Relaxed structures from a DFT study of the aqueous oxidation of the Si-Si bond of Si(OH)-Si at a corner of a ten-atom cage cut from silicon and capped with H, as on a (111) face (a cluster model of silicon) by H2O2; 3 further explicit waters, multistep oxidation

They can include metastable forms and fragments. Learned potentials proposed many of the starting structures.

The reactants' complex (24 H, 6 O and 10 Si atoms, singlet), relaxed in B3LYP-D4 in a continuum of water:
40
pbc="F F F"
O 2.452 0.847 0.343
Si 0.908 0.64 -0.282
Si 1.024 -1.102 -1.852
Si -1.114 -1.53 -2.718
Si -2.564 -2.069 -0.953
Si -2.754 -0.248 0.516
Si -3.499 1.653 -0.639
Si -1.967 2.192 -2.334
Si -1.873 0.389 -3.834
Si 0.158 2.57 -1.403
Si -0.64 0.193 1.434
O 3.725 -1.348 1.269
O 2.932 -1.718 2.411
O 2.597 2.489 2.412
O 1.158 -3.496 1.435
O 2.203 0.379 4.063
H 2.536 1.522 1.081
H 1.582 -2.337 -1.237
H 1.941 -0.693 -2.953
H -1.038 -2.673 -3.674
H -3.903 -2.435 -1.492
H -2.029 -3.248 -0.214
H -3.714 -0.585 1.608
H -4.837 1.395 -1.24
H -3.634 2.792 0.311
H -2.422 3.418 -3.051
H -0.951 0.706 -4.961
H -3.227 0.144 -4.405
H 1.116 2.942 -2.482
H 0.084 3.713 -0.448
H -0.202 -0.972 2.249
H -0.72 1.376 2.338
H 3.266 -0.531 0.931
H 2.255 -2.347 2.033
H 2.434 1.79 3.099
H 1.822 3.071 2.448
H 0.257 -3.136 1.397
H 1.372 -3.702 0.511
H 2.446 -0.376 3.476
H 2.818 0.325 4.81

The products' complex (24 H, 6 O and 10 Si atoms, singlet), relaxed in B3LYP-D4 in a continuum of water:
40
pbc="F F F"
O 2.117 0.041 1.758
Si 1.196 -0.137 0.396
Si 2.549 0.329 -1.464
Si 1.319 0.012 -3.438
Si 0.61 -2.226 -3.508
Si -0.865 -2.658 -1.735
Si -2.761 -1.304 -2.022
Si -2.211 0.978 -2.01
Si -0.534 1.45 -3.587
Si -1.502 1.599 0.138
Si 0.187 -2.268 0.33
O 1.266 -1.221 3.908
O 0.01 1.005 0.409
O -1.251 -0.238 3.788
O -0.624 2.412 3.79
O 1.908 2.626 2.766
H 1.837 -0.466 2.581
H 3.05 1.73 -1.382
H 3.725 -0.585 -1.487
H 2.202 0.282 -4.611
H -0.08 -2.502 -4.799
H 1.795 -3.125 -3.422
H -1.296 -4.087 -1.79
H -3.753 -1.574 -0.944
H -3.397 -1.655 -3.323
H -3.43 1.771 -2.346
H -0.087 2.862 -3.427
H -1.114 1.314 -4.953
H -1.442 3.076 0.282
H -2.43 1.066 1.17
H -0.813 -2.387 1.429
H 1.229 -3.312 0.538
H 1.25 -2.185 3.805
H 2.571 2.775 3.457
H 0.312 -0.937 3.9
H -1.644 -0.478 2.936
H 0.283 2.534 3.411
H -1.192 3.025 3.3
H 2.09 1.721 2.423
H -1.08 0.737 3.731

An intermediate (24 H, 6 O and 10 Si atoms, singlet), relaxed in B3LYP-D4 in a continuum of water:
40
pbc="F F F"
O 1.17 -2.433 0.708
Si 0.778 -0.771 0.416
Si 2.077 0.842 1.54
Si 0.962 2.893 1.827
Si -0.683 2.675 3.482
Si -2.193 1.026 2.784
Si -3.285 1.871 0.893
Si -1.692 2.037 -0.818
Si -0.024 3.562 -0.193
Si -0.734 -0.064 -1.266
Si -1.014 -0.902 2.136
O 3.319 -1.502 -0.577
O 2.044 -0.934 -1.013
O 0.173 -1.822 -4.855
O 0.473 -4.208 -1.249
O 1.649 -2.591 -2.859
H 0.961 -2.779 1.588
H 3.377 1.144 0.873
H 2.413 0.335 2.905
H 1.958 3.925 2.244
H -1.377 3.975 3.709
H -0.035 2.286 4.767
H -3.187 0.758 3.867
H -4.378 0.954 0.461
H -3.899 3.203 1.162
H -2.347 2.52 -2.072
H 1.015 3.637 -1.261
H -0.612 4.925 -0.05
H -1.839 -1.065 -1.35
H -0.158 0.029 -2.64
H -2.075 -1.882 1.724
H -0.469 -1.487 3.409
H 3.007 -2.251 -0.027
H 1.783 -1.821 -2.156
H -0.206 -0.947 -4.667
H 0.683 -1.704 -5.673
H 0.652 -3.632 -0.463
H -0.492 -4.23 -1.338
H 1.132 -3.304 -2.335
H 1.074 -2.267 -3.63

An intermediate (24 H, 6 O and 10 Si atoms, singlet), relaxed in B3LYP-D4 in a continuum of water:
40
pbc="F F F"
O 0.383 -2.365 0.491
Si 0.673 -0.332 0.414
Si -0.176 -0.362 -1.785
Si -2.011 1.079 -2.065
Si -3.582 0.687 -0.367
Si -2.666 1.233 1.722
Si -1.927 3.456 1.712
Si -0.247 3.648 0.091
Si -1.281 3.305 -1.983
Si 1.408 2.004 0.424
Si -0.843 -0.169 2.213
O 3.011 -1.865 0.744
O 2.371 -0.545 0.686
O 1.474 -3.813 -1.467
O 1.063 -3.369 2.885
O 3.516 -2.021 -1.966
H 0.655 -2.786 1.353
H 0.914 0.089 -2.701
H -0.589 -1.716 -2.25
H -2.639 0.795 -3.39
H -3.99 -0.747 -0.381
H -4.806 1.502 -0.61
H -3.707 1.046 2.777
H -1.4 3.802 3.063
H -3.057 4.384 1.42
H 0.332 5.025 0.134
H -0.323 3.546 -3.099
H -2.432 4.234 -2.171
H 2.431 2.266 -0.637
H 2.076 2.372 1.713
H -0.124 0.429 3.377
H -1.384 -1.48 2.672
H 3.307 -1.961 -0.194
H 0.797 -2.918 -0.234
H 0.857 -3.894 -2.21
H 2.2 -3.234 -1.795
H 1.762 -4.041 2.851
H 0.32 -3.807 3.33
H 3.261 -1.203 -2.421
H 4.372 -2.274 -2.347
